Relaxed structures: amorphous Ge35As5Se60

A learned potential made each cell by melting and quenching, and DFT then relaxed it at 0 K.

A cell of the glass, with its volume free (As4Ge35Se60), relaxed in r2SCAN+rVV10:
99
Lattice="14.3024 0 0 0 14.3024 0 0 0 14.3024" pbc="T T T"
Se 4.013 11.16 0.04
Se 10.409 12.635 0.135
Se 11.616 9.034 0.296
Ge 3.706 13.398 0.779
Ge 6.849 0.334 0.867
Se 1.458 13.916 1.444
Ge 0.099 2.767 1.451
Se 8.208 9.171 1.56
Se 12.474 4.685 1.699
Se 6.735 2.817 1.832
Ge 10.932 2.884 1.799
Se 12.442 1.005 1.956
Se 3.425 5.066 2.131
Ge 4.171 2.646 2.271
As 6.705 10.891 2.349
Se 5.186 13.78 2.573
Se 8.806 14.177 2.663
Ge 8.261 7.075 3.058
Se 10.93 7.414 3.231
Se 2.387 11.075 3.308
Se 0.33 6.515 3.569
Se 4.802 7.706 3.624
Se 10.41 11.338 3.598
Ge 7.942 1.839 3.685
As 1.763 13.387 3.817
Se 0.734 2.699 3.85
Se 9.879 3.297 3.872
Ge 2.02 4.678 3.954
Ge 12.311 5.431 4.231
Se 13.546 9.815 4.227
Ge 8.126 12.208 4.165
Ge 6.05 9.62 4.304
Se 13.632 13.388 4.257
Ge 10.334 9.277 4.659
Se 6.747 5.056 4.905
Se 8.068 8.491 5.254
Ge 0.231 8.058 5.434
Ge 2.876 10.597 5.575
Ge 4.882 6.364 5.654
Se 6.873 1.398 5.765
Ge 13.819 11.619 5.784
Se 5.165 11.04 6.016
Se 3.048 4.851 6.079
Se 2.31 8.44 6.458
Se 2.038 1.62 6.708
Se 12.989 3.147 6.678
Ge 7.287 3.56 6.692
Ge 11.487 9.17 6.835
Se 10.45 0.417 6.91
Se 1.577 12.056 6.908
Se 9.579 4.325 7.021
Se 12.959 7.273 7.024
Se 12.184 11.362 7.462
Se 5.283 7.629 7.591
Ge 10.976 2.548 7.755
Ge 4.253 1.665 7.91
Se 8.113 11.947 7.868
Se 4.293 13.404 8.033
Ge 0.345 2.25 8.167
Se 9.76 8.582 8.335
Ge 7.232 6.277 8.399
Se 6.062 4.048 8.595
Ge 9.242 13.806 8.732
Se 13.993 0.132 9.015
Ge 6.307 12.934 9.119
Se 0.494 4.052 9.691
Se 7.444 0.646 9.776
As 3.616 10.879 9.787
Se 11.002 2.631 10.127
Se 3.458 1.576 10.235
Ge 10.851 8.744 10.437
Ge 12.202 0.61 10.454
Se 3.554 5.731 10.484
Se 13.166 9.239 10.519
Se 10.742 13.07 10.454
Ge 2.533 3.611 10.847
Se 5.795 11.31 10.759
Se 7.044 6.855 10.897
Se 2.223 12.515 10.919
Se 10.97 6.472 11.16
Se 3.045 9.101 11.377
Se 9.421 10.125 11.696
Ge 8.765 5.211 11.805
As 13.297 11.309 11.781
Ge 5.234 5.724 12.158
Se 13.296 0.659 12.586
Se 5.956 3.495 12.574
Ge 2.331 10.94 12.669
Ge 11.246 10.778 13.096
Se 4.371 0.37 13.205
Se 2.023 3.489 13.166
Ge 7.16 8.296 13.639
Ge 11.252 6.728 13.727
Se 0.245 10.615 13.718
Se 9.912 2.266 14.032
Ge 4.12 2.665 13.998
Ge 11.488 0.413 14.069
Se 8.741 6.293 14.112
Se 5.019 6.977 14.125

A cell of the glass, with its volume free (As6Ge35Se60), relaxed in r2SCAN+rVV10:
101
Lattice="14.3814 0 0 0 14.3814 0 0 0 14.3814" pbc="T T T"
As 13.399 5.897 0.47
Se 2.564 6.566 0.488
As 9.004 9.328 0.46
Ge 5.941 10.997 0.525
Se 6.189 14.243 1.088
Ge 11.105 6.702 1.191
Ge 3.653 4.671 1.288
Se 8.182 11.411 1.34
Se 13.18 3.66 1.395
Ge 7.898 1.42 1.506
Se 5.952 5.379 1.603
Ge 4.41 7.88 1.594
Se 11.127 9.066 1.648
Se 2.669 9.816 1.6
Se 10.118 0.609 1.712
Se 2.998 13.254 2.114
Ge 4.436 11.197 2.625
Ge 4.617 0.788 2.761
Se 2.673 3.681 3.163
Se 10.399 5.576 3.168
Se 7.412 2.775 3.418
Se 13.87 12.798 3.409
Ge 12.563 4.601 3.492
As 14.01 6.571 3.785
Ge 1.602 9.149 3.849
Se 8.215 9.067 4.169
Ge 1.759 12.854 4.22
Ge 1.847 5.577 4.335
Se 10.141 12.489 4.28
Se 3.315 7.407 4.513
Se 5.91 13.627 4.577
Ge 7.055 1.306 5.233
Ge 12.351 12.334 5.205
Ge 9.714 10.386 5.333
Se 2.694 11.003 5.28
Se 12.559 3.168 5.411
Se 2.11 0.43 5.532
Se 12.14 9.923 5.612
Se 13.353 6.884 6.04
Se 8.89 4.853 6.172
Ge 4.329 0.029 6.274
Se 1.819 4.326 6.4
Se 9.041 0.916 6.518
Ge 7.579 8.28 6.476
Se 5.31 2.154 6.624
Ge 13.9 4.687 6.738
Se 5.369 9.361 6.889
Se 5.338 5.477 7.107
Se 12.788 13.642 7.118
Se 8.958 10.119 7.541
Ge 9.156 3.115 7.697
Se 2.149 7.44 7.803
Se 0.114 10.469 7.886
Se 4.603 12.711 7.909
Ge 7.635 6.026 8.024
Ge 4.613 7.455 8.028
Ge 7.891 13.293 8.123
Ge 12.146 9.559 8.178
Ge 11.934 12.074 8.784
Se 11.112 2.81 8.921
Se 13.696 4.773 9.103
Se 3.053 1.424 9.311
Ge 1.437 9.237 9.319
Se 7.641 3.682 9.425
As 1.436 13.944 9.38
Ge 4.871 14.335 9.645
Se 14.117 1.242 9.695
Ge 1.317 6.014 9.652
Se 10.001 13.353 9.651
Se 7.088 0.531 9.827
Se 3.165 10.725 9.855
Se 10.194 6.414 10.017
Se 5.418 7.844 10.224
Se 3.056 4.713 10.543
Se 7.001 11.01 10.619
Ge 9.81 4.02 10.782
Se 13.229 12.247 10.844
Se 0.684 7.843 11.089
Ge 9.005 11.992 11.487
Ge 13.293 0.138 11.628
As 4.241 6.435 11.823
Ge 1.99 13.329 11.802
Se 6.332 5.243 12.03
Se 11.976 9.158 11.951
Se 4.415 13.796 11.983
Ge 11.101 6.923 12.082
As 3.517 9.931 12.102
Ge 5.469 11.476 12.461
Se 11.505 1.344 12.572
Se 12.925 5.414 12.557
Se 8.309 13.788 12.862
Ge 10.334 10.513 13.041
Se 1.815 11.35 13.083
Se 0.649 0.289 13.244
Se 9.53 6.41 13.796
Ge 10.41 14.051 13.917
Ge 6.149 4.013 14.04
Se 8.232 2.909 14.072
Se 5.936 8.735 14.057
Se 4.079 2.833 14.193
Se 11.719 12.116 14.204

A cell of the glass, with its volume free (As4Ge35Se60), relaxed in r2SCAN+rVV10:
99
Lattice="14.2787 0 0 0 14.2787 0 0 0 14.2787" pbc="T T T"
Ge 9.54 7.792 0.163
Se 14.034 7.856 0.19
Se 10.657 10.736 0.266
Se 4.166 12.266 0.522
Ge 3.249 4.985 0.781
Ge 5.852 2.741 0.971
Se 12.434 1.177 1.126
Ge 8.427 10.843 1.071
Se 7.077 0.733 1.392
Se 3.518 2.249 1.513
Se 7.659 8.678 1.521
Ge 1.675 7.582 1.59
Se 13.746 11.528 1.629
Se 11.974 4.63 2.01
Ge 10.661 6.568 2.122
Ge 11.768 10.428 2.325
Se 6.399 4.436 2.524
Ge 13.324 13.679 2.492
Se 1.798 5.559 2.714
Se 2.355 9.529 2.711
Se 8.308 12.278 2.976
Se 12.376 8.238 3.067
Se 9.323 2.097 3.271
Se 1.188 14.203 3.384
Ge 10.472 11.839 3.887
Ge 7.364 2.912 4.149
Ge 10.927 3.909 4.175
Se 9.47 6.085 4.236
Se 11.794 13.77 4.301
Se 5.725 1.2 4.546
As 1.285 8.878 4.721
Se 5.368 9.081 5.102
Ge 1.147 12.663 5.238
Se 14.079 10.683 5.274
Se 13.204 5.767 5.451
Se 4.117 5.888 5.534
Ge 11.26 7.424 5.516
Se 3.397 12.049 5.539
Ge 3.223 9.709 5.958
Se 1.576 2.965 6.137
Se 7.625 4.207 6.158
Ge 9.841 11.351 6.218
Ge 5.182 2.032 6.696
Se 8.808 9.249 6.661
Ge 3.65 3.932 6.781
Se 8.652 13.256 6.994
Se 0.195 13.767 7.121
Ge 6.482 9.417 7.189
Ge 12.541 4.823 7.483
Ge 1.8 1.138 7.611
Se 7.257 2.481 7.739
Se 11.704 11.519 7.716
Se 10.417 6.006 7.843
Ge 4.419 6.707 7.754
Se 4.031 0.354 7.91
Se 12.108 2.499 7.905
As 2.742 8.432 8.032
Se 13.403 8.309 8.132
Se 5.592 11.284 8.394
Se 6.528 7.43 8.52
As 10.214 13.032 8.866
Se 3.818 4.783 9.013
Se 14.256 5.112 9.089
Ge 11.481 7.551 9.319
Ge 3.745 10.102 9.442
Se 1.572 11.267 9.389
Ge 13.675 2.907 9.685
Se 1.245 1.495 9.91
Ge 0.035 9.47 10.015
Se 9.01 11.362 10.146
Se 8.508 4.361 10.273
Ge 10.439 9.498 10.394
Se 7.207 0.855 10.531
Se 1.268 7.639 10.919
Se 3.788 13.183 10.95
Ge 10.706 1.366 11.196
Se 11.754 6.269 11.351
Se 8.596 8.324 11.441
Se 12.563 10.239 11.453
Se 4.648 9.589 11.62
Ge 9.388 6.052 11.726
Ge 7.872 2.756 11.946
Se 12.084 13.648 11.909
Ge 5.445 0.226 11.968
Se 4.258 2.369 11.969
Se 12.709 2.978 11.964
Ge 3.598 11.468 12.632
As 5.939 3.894 13.048
Ge 1.478 8.592 13.032
Se 1.335 10.961 13.11
Ge 13.263 0.896 13.179
Se 1.275 0.23 13.313
Se 9.545 1.882 13.32
Se 1.415 4.287 13.388
Se 7.685 11.976 13.366
Ge 2.428 2.247 13.659
Se 8.639 5.479 13.875
Se 3.394 7.685 14.144
Ge 6.072 13.503 14.131

A cell of the glass, with its volume free (As6Ge35Se60), relaxed in r2SCAN+rVV10:
101
Lattice="14.4218 0 0 0 14.4218 0 0 0 14.4218" pbc="T T T"
Se 9.54 5.906 0.018
Ge 6.008 10.41 0.193
Se 13.42 13.319 0.189
Se 9.325 1.986 0.519
Se 7.324 12.344 0.527
Ge 7.494 6.957 0.624
Se 0.746 10.036 0.583
Se 2.832 3.007 0.908
Se 11.087 10.381 0.903
Se 5.459 0.939 1.231
Se 2.665 13.038 1.309
Se 2.041 6.95 1.463
Ge 14.124 6.748 1.651
Ge 7.495 1.867 2.02
Ge 13.173 10.06 1.986
Se 13.912 4.48 2.156
Se 4.987 9.634 2.182
Ge 1.943 4.695 2.369
Se 6.463 3.925 2.499
Ge 3.823 11.605 2.816
Se 7.622 7.338 2.977
As 10.457 4.386 3.118
Se 13.387 12.109 3.204
Se 12.451 1.196 3.319
Se 13.15 8.111 3.338
Ge 8.151 5.093 3.664
Se 8.482 0.675 3.785
Se 5.232 13.179 3.918
Ge 10.445 2.077 4.086
Se 2.192 10.511 4.084
As 2.943 5.046 4.523
Se 1.302 14.388 4.632
Ge 9.211 11.351 4.739
Se 3.951 2.996 4.945
Se 11.429 5.506 4.985
Se 10.931 9.682 5.217
Ge 12.33 11.577 5.259
Ge 1.541 12.223 5.624
Ge 13.381 0.868 5.661
Se 10.587 13.128 5.681
Se 0.124 3.073 5.911
Se 7.734 4.969 6.018
Se 5.522 8.1 6.033
Ge 2.139 1.897 6.098
Ge 5.059 12.866 6.23
Se 10.519 2.166 6.479
Ge 9.993 4.475 6.547
Se 1.774 8.378 6.642
Se 5.761 0.652 6.759
Se 14.076 11.538 6.906
Se 7.08 11.722 7.087
Se 3.172 12.073 7.368
Ge 3.831 7.896 7.706
Ge 6.492 9.431 7.735
Se 8.606 8.512 8.277
Se 2.226 1.282 8.441
Se 12.852 8.123 8.576
Se 10.561 5.256 8.728
Ge 4.524 0.878 8.789
Ge 0.775 8.36 8.776
Se 7.746 2.443 8.904
Se 3.676 5.826 8.866
Se 11.08 11.387 9.103
Se 10.623 0.585 9.317
Se 4.785 9.408 9.334
Ge 7.25 13.064 9.469
As 5.441 3.002 9.67
Ge 1.582 6.353 9.884
Se 0.25 4.468 10.007
Ge 9.207 9.999 10.029
Se 1.527 10.219 9.971
Ge 8.865 4.303 10.055
Se 4.927 13.329 10.092
Ge 12.333 9.62 10.311
Se 13.811 13.564 10.557
Ge 8.623 0.77 10.671
Ge 11.465 13.336 10.694
Se 7.27 5.819 10.879
Se 7.362 11.093 10.936
Se 3.065 3.371 11.461
Se 10.503 8.751 11.572
As 14.113 10.598 11.679
Se 10.061 3.184 11.79
As 5.17 2.431 12.071
Se 2.429 13.949 12.114
Se 1.746 6.985 12.314
Ge 14.274 5.195 12.42
Se 10.303 12.919 12.643
Ge 6.461 4.459 12.722
Ge 0.116 14.24 12.79
Se 4.326 10.71 12.964
Se 14.028 2.064 13.164
Ge 0.043 8.659 13.171
Ge 1.529 3.538 13.406
Ge 12.197 11.503 13.492
Ge 8.677 3.856 13.634
Ge 3.867 12.928 13.712
As 6.141 14.058 13.762
Se 7.818 9.042 13.97
Se 12.785 7.286 14.112
Se 5.451 6.037 14.162

A cell of the glass, with its volume free (As4Ge35Se60), relaxed in r2SCAN+rVV10:
99
Lattice="14.2849 0 0 0 14.2849 0 0 0 14.2849" pbc="T T T"
Ge 0.956 4.124 0.036
Se 10.803 11.633 0.01
Ge 3.992 4.263 0.182
Se 5.828 7.525 0.174
Se 13.402 0.623 0.431
Se 6.512 1.824 0.677
Ge 9.408 7.238 0.741
Ge 8.615 12.028 0.954
As 11.89 4.252 1.144
Ge 2.025 12.025 1.146
Se 3.411 10.104 1.217
Se 11.762 6.611 1.255
Se 13.965 11.313 1.408
Se 7.955 10.092 1.995
Se 14.093 3.969 2.06
Ge 6.118 6.408 2.303
As 5.069 4.127 2.414
Ge 13.879 13.686 2.52
Se 9.102 13.8 2.486
Se 2.079 13.798 2.621
Se 8.408 6.106 2.719
Ge 7.038 0.702 2.783
Se 10.859 3.3 3.133
Se 11.201 9.959 3.229
Se 5.234 13.537 3.225
Se 3.036 4.663 3.564
Se 0.387 8.176 3.625
Ge 13.54 10.245 3.585
Se 5.043 7.91 3.799
Ge 7.913 11.59 4.246
Ge 11.945 13.256 4.377
Se 7.686 2.136 4.496
Ge 11.628 4.647 4.89
Se 10.98 6.926 4.88
Ge 4.187 6.091 5.087
Ge 13.293 7.227 5.346
Se 13.858 11.78 5.304
Ge 5.397 2.672 5.521
Ge 10.45 10.308 5.473
Se 3.835 11.134 5.534
Ge 5.771 12.647 5.472
Se 13.907 4.937 5.56
Se 12.932 0.868 5.717
Se 8.262 9.351 5.66
Se 9.818 12.534 5.933
Se 5.898 5.024 6.265
Se 2.497 7.226 6.374
Se 2.467 0.577 6.513
Se 10.279 3.709 6.627
Ge 4.736 0.009 7.042
Ge 11.378 1.589 7.272
Se 13.636 8.401 7.4
Ge 11.751 9.836 7.508
Se 2.62 3.568 7.661
Ge 7.794 10.804 7.715
Se 5.963 1.825 7.843
Ge 4.22 10.674 7.811
Se 9.219 0.807 7.949
Se 5.95 9.166 8.23
Se 12.568 11.977 8.241
Ge 2.432 5.877 8.32
Ge 1.909 13.354 8.382
Ge 11.554 4.777 8.664
Se 9.871 8.992 8.804
Se 2.2 9.908 8.808
Se 4.481 12.789 8.993
Se 12.79 2.486 9.065
Ge 1.348 2.756 9.483
Se 0.399 6.176 9.576
Se 4.086 6.516 9.928
Se 9.568 3.894 10.004
Ge 9.427 0.46 10.321
Se 1.863 0.715 10.358
Ge 11.633 12.043 10.413
Ge 3.201 8.638 10.53
Se 9.324 12.351 10.706
Se 7.547 7.012 11.048
Se 7.225 1.131 11.085
As 1.387 4.597 11.132
Ge 11.297 1.884 11.349
As 10.367 9.012 11.256
Se 12.498 10.059 11.408
Ge 9.462 5.675 11.513
Se 11.48 6.903 11.527
Se 12.765 13.831 11.551
Se 4.876 9.888 11.699
Se 1.501 8.704 12.196
Se 13.736 4.062 12.443
Se 5.325 4.112 12.49
Ge 6.726 5.916 13.004
Ge 3.026 10.271 13.144
Se 2.13 12.482 13.103
Ge 7.66 0.512 13.325
Se 7.019 12.545 13.594
Se 9.965 1.222 13.747
Se 8.849 4.926 13.725
Ge 11.616 13.76 13.718
Se 2.566 2.383 14.162
Se 2.399 6.012 14.252

A cell of the glass, with its volume free (As6Ge35Se60), relaxed in r2SCAN+rVV10:
101
Lattice="14.3703 0 0 0 14.3703 0 0 0 14.3703" pbc="T T T"
Se 6.105 12.879 0.071
Ge 12.631 11.486 0.218
Se 6.022 9.249 0.346
Ge 7.06 4.332 0.499
Se 11.864 5.096 0.549
Se 13.618 13.596 0.62
Ge 6.86 0.677 0.676
Se 9.037 0.306 1.403
Ge 4.055 2.898 1.492
Se 5.12 5.15 1.64
Se 2.877 11.259 1.651
Se 8.778 4.013 2.09
Se 10.606 7.652 2.336
Se 13.17 10.768 2.415
Se 8.455 11.176 2.396
Se 0.131 7.139 2.528
Se 5.778 1.393 2.692
Ge 5.676 9.13 2.719
Se 0.729 1.844 2.955
Ge 12.643 8.553 3.034
Ge 8.35 1.813 3.277
Ge 1.919 9.592 3.283
Se 7.309 7.507 3.358
Se 3.754 7.971 3.412
Ge 9.061 9.108 3.438
As 6.404 11.346 3.585
Ge 2.698 3.039 3.755
Se 11.713 0.739 4.234
Se 12.576 4.393 4.288
Ge 0.087 5.92 4.61
Ge 13.578 2.281 4.678
Se 0.826 13.094 4.904
Ge 9.746 3.84 5.145
Ge 12.525 12.728 5.138
Se 2.118 4.938 5.211
Se 12.649 9.108 5.359
Se 3.638 1.578 5.489
Se 9.277 9.856 5.69
As 6.876 10.126 5.747
Se 7.219 3.645 5.822
Se 9.854 6.188 5.954
Se 8.407 0.086 6.316
Ge 1.74 0.527 6.315
Se 2.609 9.864 6.251
Ge 10.656 0.646 6.515
As 13.533 7.236 6.54
Se 14.339 2.001 6.894
Se 5.935 7.116 6.92
Ge 1.378 11.785 6.907
Ge 7.825 5.688 6.954
As 6.372 11.996 7.34
Se 10.513 2.829 7.464
Se 11.993 13.359 7.467
Ge 0.894 8.743 7.576
Ge 7.983 2.153 7.793
Se 2.53 13.504 8.064
Se 14.077 10.753 8.201
As 8.515 11.74 8.523
Se 4.956 10.609 8.723
Se 4.146 4.529 8.825
Se 8.536 9.355 8.911
Ge 5.802 6.156 9.084
Se 0.006 4.653 9.251
Se 8.024 5.311 9.303
Se 1.98 7.838 9.487
Se 12.502 8.119 9.63
Se 12.41 1.396 10.025
Se 2.761 1.886 10.062
Ge 6.544 9.536 10.118
Ge 14.365 6.781 10.296
Se 11.227 11.299 10.321
Se 5.538 13.957 10.604
Ge 7.57 12.603 10.711
Ge 13.17 3.393 10.886
Se 5.349 7.631 10.884
As 4.34 3.522 11.027
Se 11.158 4.644 11.307
Se 0.237 13.606 11.402
Ge 12.074 9.501 11.571
Se 9 14.22 11.633
Ge 1.514 1.192 11.912
Se 7.215 10.706 12.079
Ge 10.995 12.957 12.062
Se 3.523 11.07 12.233
Se 2.963 4.877 12.399
Ge 12.633 0.499 12.479
Se 14.287 6.621 12.637
Ge 4.603 13.166 12.637
Se 0.179 2.933 12.866
Ge 11.961 6.238 12.898
Se 10.599 8.199 12.908
Se 13.942 10.213 13.009
Se 8.245 5.649 13.351
Se 6.53 2.409 13.47
Ge 4.623 6.454 13.525
Ge 1.181 12.538 13.612
Se 2.947 0.335 13.682
Ge 9.973 3.758 13.922
Se 2.609 7.884 13.913
Se 10.379 11.614 14.004
Ge 3.779 9.868 14.336
